Relaxed structures: Pm-3m ErMg(110) on Pm-3m YMg(110)

2 cells of ErMg(110) on 2 of YMg(110), with [1-1-1] along [1-11]; the film is strained by +1.4% and +1.4% in the plane and −0.5% along its normal. The learned potential PET-MAD placed the film on the substrate, for up to three pairs of terminations. DFT then relaxed up to 6 Å on each side of the interface, with the rest of the substrate held and the rest of the film rigid, and the same atoms of each slab alone.

The interface (10 Er, 20 Mg and 10 Y atoms), relaxed in r2SCAN+rVV10:
40
Lattice="3.8025 5.3775 0 -3.8025 5.3775 0 0 0 38.4" pbc="T T F"
Mg -1.903 8.057 7.125
Mg 1.899 8.057 7.125
Y -0.001 5.367 7.284
Y -0.001 10.744 7.284
Y -0.004 2.687 9.793
Y -0.004 8.065 9.793
Mg -1.901 5.377 9.88
Mg 1.901 5.377 9.88
Y 0 0 12.51
Mg -1.901 2.689 12.51
Mg 1.901 2.689 12.51
Y 0 5.378 12.51
Y -0.001 2.691 15.215
Mg -1.905 5.378 15.202
Mg 1.905 5.378 15.203
Y 0 8.065 15.216
Mg -1.899 2.687 17.901
Mg 1.9 2.688 17.901
Y -3.801 5.375 17.881
Y 0 5.378 17.875
Er -0.001 2.686 20.563
Mg -1.895 5.378 20.553
Mg 1.897 5.377 20.552
Er 0.001 8.069 20.562
Er 0 0.003 23.187
Mg -1.901 2.691 23.199
Er 0.002 5.378 23.191
Mg -1.899 8.067 23.198
Er 0.002 2.691 25.844
Mg -1.9 5.379 25.844
Mg 1.903 5.379 25.844
Er 0.002 8.068 25.844
Mg -1.9 2.691 28.477
Mg 1.903 2.691 28.477
Er -0.003 5.378 28.562
Er 3.8 5.378 28.562
Er 0 2.68 31.072
Er 0 8.057 31.072
Mg -1.901 5.37 31.231
Mg 1.901 5.37 31.231

The strained slab of Pm-3m ErMg(110) alone (10 Er and 10 Mg atoms), relaxed in r2SCAN+rVV10:
20
Lattice="3.8025 5.3775 0 -3.8025 5.3775 0 0 0 24" pbc="T T F"
Mg -1.899 5.377 6.646
Mg 1.903 5.377 6.646
Er 0.002 2.688 6.912
Er 0.002 8.066 6.912
Er -3.801 5.378 9.28
Er 0.002 5.378 9.28
Mg -1.899 2.69 9.437
Mg -1.899 8.067 9.437
Er 0.002 2.691 12.002
Mg -1.899 5.38 12.002
Mg 1.904 5.38 12.002
Er 0.003 8.069 12.002
Mg -1.899 2.691 14.635
Mg -1.899 8.069 14.635
Er -0.002 5.378 14.72
Er 3.801 5.378 14.72
Er 0.001 2.68 17.23
Er 0.001 8.058 17.23
Mg -1.9 5.37 17.389
Mg 1.902 5.37 17.389
